Relaxed structures: Fm-3m Pt(111) on R-3m B13C2(0001)

4 cells of Pt(111) on 1 of B13C2(0001), with [01-1] along [11-20]; the film is strained by +1.4% and +1.4% in the plane and −1.7% along its normal. The learned potential PET-MAD placed the film on the substrate, for up to three pairs of terminations. DFT then relaxed up to 6 Å on each side of the interface, with the rest of the substrate held and the rest of the film rigid, and the same atoms of each slab alone.

The interface (B39C6Pt24), relaxed in r2SCAN+rVV10:
69
Lattice="5.6441 0 0 -2.822 4.8879 0 0 0 38.4" pbc="T T F"
B -0.815 2.797 7.266
B 0.816 2.796 7.265
B 0.001 4.207 7.277
C -0.001 0.007 8.064
B 0.001 1.542 8.172
B -1.491 4.125 8.179
B 1.492 4.125 8.176
B 2.821 0.084 8.817
B 1.478 2.41 8.804
B 4.166 2.413 8.805
C 2.823 1.639 9.131
B 0 2.2 9.862
B -0.918 3.792 9.864
B 0.917 3.79 9.865
B 2.822 1.654 10.573
B 0 1.054 11.182
B -1.91 4.363 11.181
B 1.911 4.362 11.184
C 2.822 1.629 11.989
B 1.454 0.84 12.265
B 4.19 0.84 12.265
B 2.822 3.209 12.265
B 0 1.679 12.866
B -1.368 4.048 12.866
B 1.368 4.048 12.866
C 0 3.259 13.142
B 0.906 0.523 13.934
B 4.735 0.525 13.945
B 2.823 3.839 13.945
B -0.031 3.242 14.566
B 1.917 1.109 15.211
B 3.748 1.092 15.264
B 2.819 2.702 15.265
C -0.03 3.242 16.015
B 1.353 2.493 16.283
B 0.012 4.814 16.284
B -1.384 2.461 16.36
B 1.34 0.774 16.841
B 4.283 0.768 16.963
B 2.807 3.327 16.963
C 2.795 4.874 17.373
B 2.792 0.568 17.913
B 1.887 2.136 17.913
B 3.625 2.094 17.95
B 1.005 0.585 18.546
Pt 1.068 2.283 19.871
Pt -0.313 4.676 19.876
Pt 2.455 4.678 19.913
Pt 3.948 2.282 19.992
Pt 1.09 0.626 22.233
Pt 3.926 0.614 22.217
Pt -0.291 3.083 22.206
Pt 2.5 3.083 22.219
Pt 2.508 1.446 24.429
Pt -0.322 1.446 24.462
Pt -1.728 3.886 24.46
Pt 1.093 3.886 24.455
Pt 1.07 2.264 26.656
Pt 3.892 2.264 26.656
Pt -0.341 4.708 26.656
Pt 2.481 4.708 26.656
Pt 1.069 0.636 28.864
Pt 3.891 0.636 28.864
Pt -0.342 3.08 28.864
Pt 2.48 3.08 28.864
Pt -0.345 1.455 31.112
Pt 2.477 1.455 31.112
Pt -1.756 3.899 31.112
Pt 1.066 3.899 31.112

The strained slab of Fm-3m Pt(111) alone (Pt24), relaxed in r2SCAN+rVV10:
24
Lattice="5.6441 0 0 -2.822 4.8879 0 0 0 25.6" pbc="T T F"
Pt 1.088 2.209 7.256
Pt 3.91 2.209 7.256
Pt -0.323 4.653 7.256
Pt 2.499 4.653 7.256
Pt 1.083 0.579 9.508
Pt 3.905 0.579 9.508
Pt -0.329 3.023 9.508
Pt 2.494 3.023 9.508
Pt -0.356 1.407 11.709
Pt 2.466 1.407 11.709
Pt -1.767 3.851 11.709
Pt 1.055 3.851 11.709
Pt 1.049 2.225 13.904
Pt 3.871 2.225 13.904
Pt -0.362 4.669 13.904
Pt 2.46 4.669 13.904
Pt 1.048 0.598 16.113
Pt 3.87 0.598 16.113
Pt -0.363 3.042 16.113
Pt 2.459 3.042 16.113
Pt -0.366 1.416 18.36
Pt 2.456 1.416 18.36
Pt -1.777 3.86 18.36
Pt 1.045 3.86 18.36

The interface (B39C6Pt24), relaxed in r2SCAN+rVV10:
69
Lattice="5.6441 0 0 -2.822 4.8879 0 0 0 38.4" pbc="T T F"
C 2.825 4.881 7.37
B 0.002 1.476 7.69
B -1.534 4.137 7.682
B 1.543 4.139 7.691
B 2.824 0.022 8.146
B 4.212 2.425 8.144
C 2.826 1.62 8.163
B 1.439 2.423 8.151
B -0.001 2.237 9.202
B -0.881 3.76 9.2
B 0.88 3.76 9.202
B 2.814 1.642 9.634
B 0.001 1.02 10.433
B -1.933 4.378 10.431
B 1.938 4.378 10.431
C 2.821 1.63 11.1
B 1.454 0.84 11.475
B 4.19 0.84 11.475
B 2.822 3.209 11.475
B 0 1.679 12.076
B -1.368 4.048 12.076
B 1.368 4.048 12.076
C 0 3.259 12.352
B 0.893 0.515 13.144
B 4.751 0.515 13.144
B 2.822 3.857 13.144
B 0 3.259 13.788
B 1.913 1.103 14.461
B 3.731 1.104 14.461
B 2.823 2.679 14.461
C 0.001 3.258 15.22
B -1.367 2.468 15.492
B 1.369 2.468 15.492
B 0.001 4.838 15.492
B 1.345 0.774 16.163
B 4.303 0.774 16.165
B 2.824 3.337 16.164
C -2.82 4.887 16.675
B 2.823 0.609 17.125
B 1.943 2.137 17.126
B 3.706 2.138 17.125
B 5.643 0.001 18.242
B 0.882 2.749 18.253
B -0.88 2.75 18.256
B 0 4.274 18.256
Pt 0.003 1.567 19.805
Pt -1.459 4.101 19.813
Pt 1.467 4.101 19.805
Pt 2.819 1.631 19.93
Pt -2.812 4.882 22.138
Pt -1.398 2.437 22.16
Pt 1.422 2.437 22.16
Pt 0.012 4.879 22.161
Pt 1.415 0.809 24.404
Pt 4.242 0.809 24.403
Pt 0.005 3.255 24.36
Pt 2.829 3.257 24.404
Pt -0.012 1.636 26.602
Pt 2.81 1.636 26.602
Pt -1.424 4.08 26.602
Pt 1.399 4.08 26.602
Pt 2.809 0.008 28.811
Pt 5.631 0.008 28.811
Pt 1.398 2.452 28.811
Pt 4.22 2.452 28.811
Pt 1.395 0.827 31.059
Pt 4.217 0.827 31.059
Pt -0.016 3.271 31.059
Pt 2.806 3.271 31.059

The interface (B39C6Pt24), relaxed in r2SCAN+rVV10:
69
Lattice="5.6441 0 0 -2.822 4.8879 0 0 0 38.4" pbc="T T F"
B -1.826 4.305 7.082
B -1.056 2.873 7.546
B -0.195 4.368 7.541
B 0.608 2.909 7.607
C 5.623 0.011 8.066
B -0.121 1.576 8.418
B 1.394 4.205 8.422
B -1.551 4.153 8.787
B 1.381 2.46 9.05
B 2.794 0.115 9.207
B 4.121 2.409 9.207
C 2.718 1.69 9.45
B -0.035 2.196 10.17
B 0.902 3.821 10.17
B -0.895 3.775 10.273
B 2.723 1.7 10.893
B 0 1.031 11.517
B -1.929 4.372 11.517
B 1.929 4.372 11.517
C 2.822 1.629 12.31
B 1.454 0.84 12.586
B 4.19 0.84 12.586
B 2.822 3.209 12.586
B 0 1.679 13.186
B -1.368 4.048 13.186
B 1.368 4.048 13.186
C 0 3.259 13.462
B 0.902 0.525 14.262
B 4.731 0.527 14.262
B 2.818 3.845 14.262
B -0.004 3.261 14.892
B 1.906 1.102 15.569
B 3.742 1.099 15.572
B 2.821 2.688 15.569
C -0.002 3.26 16.331
B -1.359 2.477 16.626
B 1.354 2.478 16.625
B -0.001 4.827 16.625
B 1.338 0.774 17.261
B 4.302 0.775 17.266
B 2.821 3.344 17.261
C -0.001 0.002 17.591
B 2.819 0.624 18.213
B 1.944 2.137 18.211
B 3.692 2.136 18.213
Pt -2.818 4.886 19.892
Pt -1.385 2.458 20.181
Pt 1.38 2.462 20.183
Pt 0.001 4.857 20.181
Pt 1.4 0.801 22.415
Pt 4.261 0.798 22.412
Pt 2.828 3.274 22.415
Pt 0.004 3.256 22.461
Pt 2.826 1.625 24.646
Pt 0 1.623 24.66
Pt -1.418 4.076 24.659
Pt 1.415 4.075 24.66
Pt 2.802 0.01 26.855
Pt 5.624 0.01 26.855
Pt 1.391 2.454 26.855
Pt 4.213 2.454 26.855
Pt 1.39 0.827 29.063
Pt 4.212 0.827 29.063
Pt -0.021 3.271 29.063
Pt 2.801 3.271 29.063
Pt -0.024 1.645 31.311
Pt 2.798 1.645 31.311
Pt -1.435 4.089 31.311
Pt 1.387 4.089 31.311
